Relaxed point defects in Ca2BiVO6 (Cmc21)

Each is one defect in a periodic cell, named by the atoms that it adds and removes. Nearby atoms may have rearranged, and its site needn't be the most stable one. Unless it was free, the lattice is the bulk crystal's, which may come from another functional.

N in place of one O atom (Bi8Ca16NO47V8, charge +1), loosely relaxed in r2SCAN:
80
Lattice="-8.8777 0 5.5444 -8.8777 0 -5.5444 0 -11.9367 0" pbc="T T T"
Bi -8.78 -7.031 -5.474
O -7.536 -5.773 -4.164
O -10.247 -6.038 -4.14
O -8.914 -2.142 -4.075
O -6.493 -11.526 -3.933
O -10.144 -9.376 -3.734
O -7.495 -8.59 -3.552
N -7.838 -11.232 -3.529
V -8.601 -9.721 -2.956
Ca -11.376 -7.545 -2.784
Ca -6.066 -6.996 -2.803
Bi -13.229 -10.9 -2.717
Bi -8.949 -4.923 -2.691
Ca -10.686 -1.495 -2.736
Bi -4.538 -10.76 -2.556
Ca -7.205 -1.4 -2.607
O -10.222 -6.146 -1.385
O -7.516 -5.961 -1.375
O -11.968 -0.245 -1.356
O -3.131 -0.003 -1.364
O -13.335 -3.691 -1.308
O -4.445 -3.749 -1.337
O -5.8 -0.109 -1.321
O -14.66 -0.035 -1.306
O -8.836 -9.703 -1.21
O -11.952 -9.07 -0.956
O -3.085 -8.995 -1.022
O -14.703 -8.828 -0.985
O -13.149 -6.624 -1.005
O -4.367 -6.593 -0.969
O -5.808 -8.927 -0.905
O -10.334 -3.058 -0.869
O -7.562 -2.975 -0.853
O -9.012 -0.696 -0.95
Ca -16.051 -10.514 -0.265
V -13.27 -8.175 -0.284
V -4.405 -8.176 -0.272
V -8.975 -2.247 -0.198
Ca -10.614 -10.74 -0.03
Ca -7.131 -10.673 0.025
Ca -1.73 -10.686 -0.041
Ca -11.633 -4.861 -0.046
Ca -2.708 -4.78 -0.013
Ca -6.208 -4.667 0.01
Ca -15.126 -4.555 -0.01
Bi -13.335 -1.203 -0.016
Bi -8.823 -7.085 0.071
Bi -4.408 -1.119 0.1
O -5.743 -11.89 1.442
O -12.305 -11.843 1.392
O -13.279 -8.149 1.44
O -10.222 -5.944 1.393
O -7.508 -5.905 1.408
O -2.999 -0.032 1.432
O -4.343 -8.231 1.453
O -8.953 -2.186 1.524
O -10.268 -8.976 1.711
O -8.918 -11.325 1.787
O -7.48 -8.994 1.835
O -4.59 -5.356 1.808
O -13.38 -5.294 1.756
O -3.072 -3.127 1.788
O -11.954 -2.969 1.786
O -5.828 -2.952 1.825
O -14.697 -2.913 1.832
V -8.909 -9.721 2.442
V -4.49 -3.792 2.498
V -13.326 -3.727 2.482
Ca -6.097 -7.174 2.744
Ca -11.504 -7.282 2.768
Bi -8.872 -4.884 2.818
Ca -10.708 -1.242 2.779
Ca -7.17 -1.245 2.767
O -8.972 -9.642 4.161
O -10.181 -6.038 4.177
O -7.458 -5.958 4.161
O -10.313 -2.889 4.633
O -7.53 -2.835 4.599
O -8.96 -0.515 4.609
V -8.931 -2.108 5.289

N in place of one O atom (Bi8Ca16NO47V8, charge +3, atomic moments summing to 1.5 μB), loosely relaxed in r2SCAN:
80
Lattice="-8.8777 0 5.5444 -8.8777 0 -5.5444 0 -11.9367 0" pbc="T T T"
Bi -8.941 -7.033 -5.385
O -10.239 -5.725 -4.151
O -8.84 -2.418 -4.099
O -7.551 -5.919 -3.933
O -9.004 -11.292 -3.77
O -7.564 -8.99 -3.769
O -10.303 -8.862 -3.717
O -11.823 -2.941 -3.659
V -8.955 -9.721 -3.072
Ca -11.715 -7.085 -2.895
Bi -4.438 -10.876 -2.751
Ca -7.053 -1.33 -2.801
Ca -10.544 -1.163 -2.838
Bi -13.31 -10.862 -2.719
Ca -6.271 -7.389 -2.703
Bi -9.001 -4.727 -2.747
O -10.227 -6.062 -1.43
O -4.292 -3.673 -1.368
O -14.66 -0.06 -1.411
O -11.948 -0.062 -1.403
O -5.77 -0.06 -1.407
O -3.046 -0.002 -1.396
O -8.933 -9.704 -1.334
O -13.22 -3.82 -1.278
O -13.479 -6.614 -0.995
O -4.693 -6.562 -1.01
O -10.159 -2.983 -1.039
O -7.424 -3.009 -0.978
O -8.801 -0.629 -0.959
O -14.559 -9.053 -0.914
O -5.868 -8.978 -0.946
O -3.111 -8.763 -0.853
O -11.702 -8.664 -0.735
V -8.805 -2.223 -0.293
V -13.294 -8.13 -0.212
V -4.57 -8.112 -0.233
Ca -7.166 -10.717 -0.051
N -7.512 -6.348 -0.13
Ca -10.619 -10.828 -0.021
Ca -16.038 -10.738 -0.029
Ca -1.82 -10.555 -0.021
Bi -9.649 -7.549 0.033
Ca -14.973 -4.789 0.025
Ca -11.454 -4.612 0.026
Ca -2.626 -4.479 0.019
Ca -5.899 -4.433 0.003
Bi -13.335 -1.118 0.029
Bi -4.406 -1.025 0.045
O -7.203 -6.082 1.072
O -14.687 -11.916 1.372
O -11.986 -11.935 1.379
O -5.791 -11.844 1.37
O -3.078 -11.832 1.372
O -8.836 -2.279 1.424
O -13.421 -8.079 1.493
O -4.595 -8.108 1.494
O -10.22 -6.038 1.455
O -7.718 -8.918 1.734
O -4.294 -5.239 1.729
O -13.174 -5.314 1.76
O -14.611 -3.029 1.772
O -11.816 -2.994 1.763
O -8.952 -11.34 1.858
O -10.447 -9.035 1.883
O -5.719 -2.973 1.858
V -13.204 -3.739 2.447
V -8.996 -9.75 2.523
V -4.327 -3.72 2.55
Ca -7.089 -1.27 2.724
Ca -10.572 -1.226 2.745
Ca -6.306 -7.471 2.903
Ca -11.727 -7.164 2.876
Bi -9.038 -4.858 2.984
O -8.884 -9.655 4.24
O -10.327 -5.963 4.248
O -7.611 -6.043 4.171
O -10.056 -3.069 4.407
O -7.356 -3.009 4.589
O -8.756 -0.683 4.622
V -8.742 -2.273 5.246

N in place of one O atom (Bi8Ca16NO47V8, atomic moments summing to 0.8 μB), loosely relaxed in r2SCAN:
80
Lattice="-8.8777 0 5.5444 -8.8777 0 -5.5444 0 -11.9367 0" pbc="T T T"
Bi -8.879 -7.06 -5.454
O -10.229 -5.892 -4.144
O -7.522 -5.896 -4.144
O -8.874 -2.208 -4.066
O -10.258 -8.916 -3.766
O -7.503 -8.923 -3.768
O -8.885 -11.285 -3.584
V -8.882 -9.647 -3.004
Ca -6.186 -7.259 -2.784
Ca -11.578 -7.247 -2.787
Ca -10.608 -1.237 -2.758
Ca -7.138 -1.248 -2.757
Bi -13.327 -10.855 -2.675
Bi -4.43 -10.856 -2.674
Bi -8.875 -4.873 -2.706
O -10.225 -6.046 -1.377
O -7.533 -6.05 -1.377
O -13.297 -3.786 -1.32
O -4.45 -3.786 -1.319
O -11.972 -0.055 -1.348
O -5.781 -0.059 -1.348
O -14.679 -0.05 -1.343
O -3.073 -0.047 -1.343
N -8.879 -9.472 -1.225
O -13.333 -6.6 -0.998
O -4.439 -6.601 -0.998
O -14.719 -8.932 -0.941
O -11.96 -8.935 -0.944
O -5.8 -8.943 -0.943
O -3.041 -8.926 -0.943
O -7.493 -2.955 -0.924
O -10.256 -2.946 -0.925
O -8.868 -0.595 -0.926
V -13.336 -8.165 -0.27
V -4.427 -8.166 -0.27
V -8.872 -2.185 -0.243
Ca -16.017 -10.66 0.028
Ca -10.639 -10.665 0.023
Ca -7.124 -10.676 0.021
Ca -1.744 -10.652 0.029
Bi -8.879 -7.116 -0.006
Ca -15.05 -4.708 -0.022
Ca -11.563 -4.707 0.001
Ca -6.183 -4.719 -0.001
Ca -2.695 -4.697 -0.02
Bi -13.325 -1.089 0.097
Bi -4.427 -1.089 0.096
O -14.675 -11.879 1.424
O -11.969 -11.896 1.426
O -5.787 -11.9 1.426
O -3.082 -11.876 1.424
O -10.222 -6.004 1.372
O -7.531 -6.008 1.372
O -13.324 -8.172 1.457
O -4.437 -8.172 1.457
O -8.874 -2.22 1.479
O -8.885 -11.338 1.844
O -10.267 -9.001 1.843
O -7.493 -9.009 1.842
O -13.297 -5.335 1.76
O -4.44 -5.335 1.76
O -14.7 -3.009 1.833
O -11.922 -3.008 1.841
O -5.825 -3.014 1.839
O -3.047 -3.003 1.834
V -8.882 -9.756 2.528
V -13.314 -3.774 2.498
V -4.43 -3.775 2.498
Ca -11.576 -7.266 2.766
Ca -6.187 -7.276 2.768
Bi -8.876 -4.94 2.82
Ca -10.612 -1.26 2.787
Ca -7.134 -1.27 2.789
O -10.237 -6.028 4.16
O -7.52 -6.031 4.16
O -8.88 -9.731 4.253
O -10.258 -2.957 4.612
O -7.489 -2.962 4.613
O -8.87 -0.622 4.604
V -8.872 -2.202 5.294

N in place of one O atom (Bi8Ca16NO47V8, charge +2, atomic moments summing to 0.7 μB), loosely relaxed in r2SCAN:
80
Lattice="-8.8777 0 5.5444 -8.8777 0 -5.5444 0 -11.9367 0" pbc="T T T"
Bi -8.915 -7.035 -5.404
O -10.222 -5.742 -4.152
O -8.832 -2.377 -4.092
O -7.526 -5.915 -3.936
O -8.981 -11.301 -3.785
O -7.536 -8.994 -3.753
O -10.284 -8.878 -3.73
O -11.814 -2.959 -3.666
V -8.933 -9.731 -3.078
Ca -11.69 -7.138 -2.855
Ca -7.055 -1.313 -2.796
Ca -10.544 -1.172 -2.824
Bi -13.304 -10.853 -2.702
Bi -4.423 -10.87 -2.742
Ca -6.226 -7.368 -2.733
Bi -8.975 -4.741 -2.745
O -10.182 -6.066 -1.442
O -4.304 -3.689 -1.367
O -14.655 -0.057 -1.394
O -11.947 -0.072 -1.394
O -5.77 -0.046 -1.394
O -3.048 -0.027 -1.389
O -8.92 -9.734 -1.349
O -13.214 -3.811 -1.278
O -14.72 -8.976 -0.96
O -13.418 -6.617 -1.028
O -4.629 -6.579 -1.019
O -10.147 -2.999 -1.026
O -7.398 -2.968 -0.972
O -8.806 -0.631 -0.967
O -5.895 -8.95 -0.94
O -11.928 -8.878 -0.909
O -3.132 -8.827 -0.877
V -13.363 -8.169 -0.275
V -8.794 -2.218 -0.29
V -4.56 -8.128 -0.24
N -7.606 -6.191 -0.066
Ca -16.043 -10.727 -0.03
Ca -10.664 -10.739 -0.019
Ca -7.183 -10.712 -0.037
Ca -1.812 -10.579 -0.015
Ca -14.965 -4.785 0.02
Ca -11.458 -4.644 0.018
Ca -5.941 -4.517 0.011
Ca -2.634 -4.532 0.003
Bi -13.323 -1.115 0.04
Bi -9.437 -7.445 0.061
Bi -4.422 -1.031 0.065
O -7.29 -5.894 1.23
O -14.675 -11.903 1.378
O -11.974 -11.932 1.385
O -5.8 -11.838 1.38
O -3.081 -11.838 1.384
O -8.822 -2.265 1.432
O -13.406 -8.126 1.451
O -4.568 -8.127 1.485
O -10.208 -6.023 1.465
O -7.789 -8.838 1.721
O -4.289 -5.262 1.746
O -8.918 -11.325 1.848
O -13.188 -5.33 1.764
O -14.606 -3.024 1.778
O -11.816 -3.007 1.768
O -5.707 -2.973 1.866
O -10.501 -9.109 1.96
V -9.015 -9.746 2.54
V -13.205 -3.751 2.452
V -4.323 -3.732 2.545
Ca -7.082 -1.274 2.737
Ca -10.562 -1.233 2.742
Ca -6.308 -7.375 2.818
Ca -11.707 -7.198 2.841
Bi -8.977 -4.881 2.942
O -10.294 -5.996 4.227
O -7.578 -6.029 4.197
O -8.896 -9.67 4.259
O -10.089 -3.04 4.451
O -7.372 -3.006 4.593
O -8.762 -0.675 4.602
V -8.758 -2.26 5.253

N in place of one O atom (Bi16Ca32NO95V16, charge -1), relaxed in r2SCAN:
160
Lattice="8.8777 0 11.0888 -8.8777 0 11.0888 8.8777 -11.9367 0" pbc="T T T"
O 7.463 -8.988 1.743
O 4.408 -5.334 1.788
O 3.044 -2.992 1.847
O 8.873 -11.394 1.878
V 8.877 -9.73 2.509
V 4.424 -3.77 2.513
Ca 6.238 -7.346 2.782
Ca 1.699 -1.213 2.758
N 8.875 -9.575 4.204
O 7.516 -6.06 4.191
O 1.353 -6.02 4.189
O 4.431 -3.773 4.241
O -3.091 -0.062 4.178
O 3.088 -0.065 4.177
O 5.774 -8.952 4.621
O 3.012 -8.918 4.622
O 4.423 -6.597 4.58
O 1.383 -2.955 4.611
O -1.389 -2.95 4.61
O 0.005 -0.615 4.626
V 4.405 -8.167 5.293
V -0.001 -2.201 5.297
Ca 7.155 -10.656 5.513
Ca 10.593 -10.666 5.51
Ca 6.174 -4.734 5.545
Bi 8.873 -7.128 5.607
Ca 2.689 -4.701 5.554
Bi 4.427 -1.09 5.63
O 5.798 -11.885 6.951
O 11.951 -11.889 6.952
O 4.42 -8.179 7.02
O 1.351 -5.923 6.962
O 7.502 -5.934 6.962
O -0.003 -2.24 7.025
O 4.426 -5.348 7.345
O 8.873 -11.342 7.384
O 1.385 -8.988 7.389
O 7.488 -8.996 7.394
O 10.266 -8.999 7.393
O -3.052 -3.01 7.388
O 3.05 -3.011 7.39
O 5.822 -3.018 7.389
V 8.877 -9.757 8.063
V 4.435 -3.778 8.061
Ca 2.691 -7.241 8.331
Ca 6.177 -7.248 8.321
Ca 11.568 -7.246 8.32
Ca -1.737 -1.261 8.316
Ca 1.73 -1.265 8.316
Ca 7.131 -1.271 8.327
Bi 4.44 -10.86 8.403
Bi 13.306 -10.859 8.403
Bi -0.005 -4.907 8.429
Bi 8.872 -4.914 8.374
O -1.364 -6.043 9.743
O 1.356 -6.041 9.743
O 7.517 -6.038 9.735
O 10.229 -6.036 9.734
O -5.791 -0.064 9.73
O -3.077 -0.057 9.731
O 3.071 -0.061 9.731
O 5.786 -0.059 9.731
O -0.001 -9.745 9.782
O 8.877 -9.735 9.791
O -4.436 -3.773 9.785
O 4.433 -3.774 9.787
O 3.063 -8.942 10.146
O 14.685 -8.939 10.148
O 4.435 -6.6 10.116
O 7.484 -2.969 10.144
O 10.263 -2.968 10.143
O -0.005 -0.636 10.128
O 5.829 -8.93 10.165
O 11.918 -8.932 10.163
O -1.39 -2.972 10.166
O 1.384 -2.971 10.167
V 4.437 -8.172 10.831
V 13.308 -8.171 10.83
V -0.004 -2.21 10.836
V 8.873 -2.217 10.823
Ca 1.729 -10.668 11.123
Ca 7.138 -10.673 11.095
Ca 10.615 -10.676 11.096
Ca 16.023 -10.664 11.125
Ca -2.702 -4.726 11.107
Ca 2.697 -4.728 11.108
Ca 6.183 -4.703 11.093
Ca 11.567 -4.702 11.09
Bi -0.004 -7.105 11.207
Bi 8.874 -7.055 11.18
Bi -4.434 -1.091 11.176
Bi 4.431 -1.092 11.176
O 3.1 -11.886 12.498
O 5.805 -11.891 12.504
O 11.946 -11.895 12.506
O 14.651 -11.885 12.498
O -1.36 -5.938 12.514
O 1.352 -5.938 12.515
O 7.519 -5.911 12.508
O 10.23 -5.909 12.505
O 8.875 -2.264 12.547
O 4.436 -8.174 12.557
O 13.309 -8.175 12.556
O -0.004 -2.218 12.563
O 1.413 -8.992 12.831
O 8.876 -11.314 12.889
O 7.489 -8.979 12.939
O 10.263 -8.979 12.936
O 4.467 -5.334 12.876
O -3.06 -3.016 12.93
O 3.058 -3.017 12.931
O 5.833 -2.991 12.937
V 8.877 -9.743 13.606
V 4.453 -3.769 13.602
Ca 7.179 -1.207 13.847
Bi 4.44 -10.856 13.948
Bi 13.309 -10.857 13.949
Ca 2.63 -7.346 13.873
Ca 6.163 -7.221 13.865
Ca 11.583 -7.221 13.865
Bi 8.875 -4.877 13.95
Ca -1.745 -1.281 13.869
Ca 1.739 -1.285 13.869
Bi -0.005 -4.921 13.958
O 8.877 -9.747 15.332
O 1.352 -6.061 15.279
O 7.517 -6.02 15.279
O 4.445 -3.774 15.33
O -3.08 -0.061 15.277
O 3.076 -0.064 15.277
O 3.096 -8.957 15.711
O 5.859 -8.917 15.712
O 4.44 -6.6 15.669
O -1.39 -2.979 15.707
O 1.383 -2.979 15.708
O -0.004 -0.644 15.659
V 4.463 -8.17 16.382
V -0.004 -2.215 16.377
Ca 7.138 -10.68 16.64
Ca 10.615 -10.682 16.641
Ca 2.699 -4.738 16.631
Ca 6.186 -4.699 16.643
Bi 8.874 -7.056 16.72
Bi 4.448 -1.089 16.719
O 5.79 -11.888 18.047
O 11.959 -11.892 18.048
O 1.367 -5.932 18.049
O 4.448 -8.18 18.11
O 7.519 -5.925 18.052
O -0.005 -2.212 18.102
O 8.876 -11.323 18.431
O 4.448 -5.348 18.433
O 7.49 -8.988 18.479
O 3.053 -3.019 18.476
V 8.877 -9.751 19.148
V 4.441 -3.778 19.147
Ca 6.178 -7.244 19.419
Ca 1.74 -1.276 19.414
O 4.429 -6.599 21.204
O -0.005 -0.64 21.21
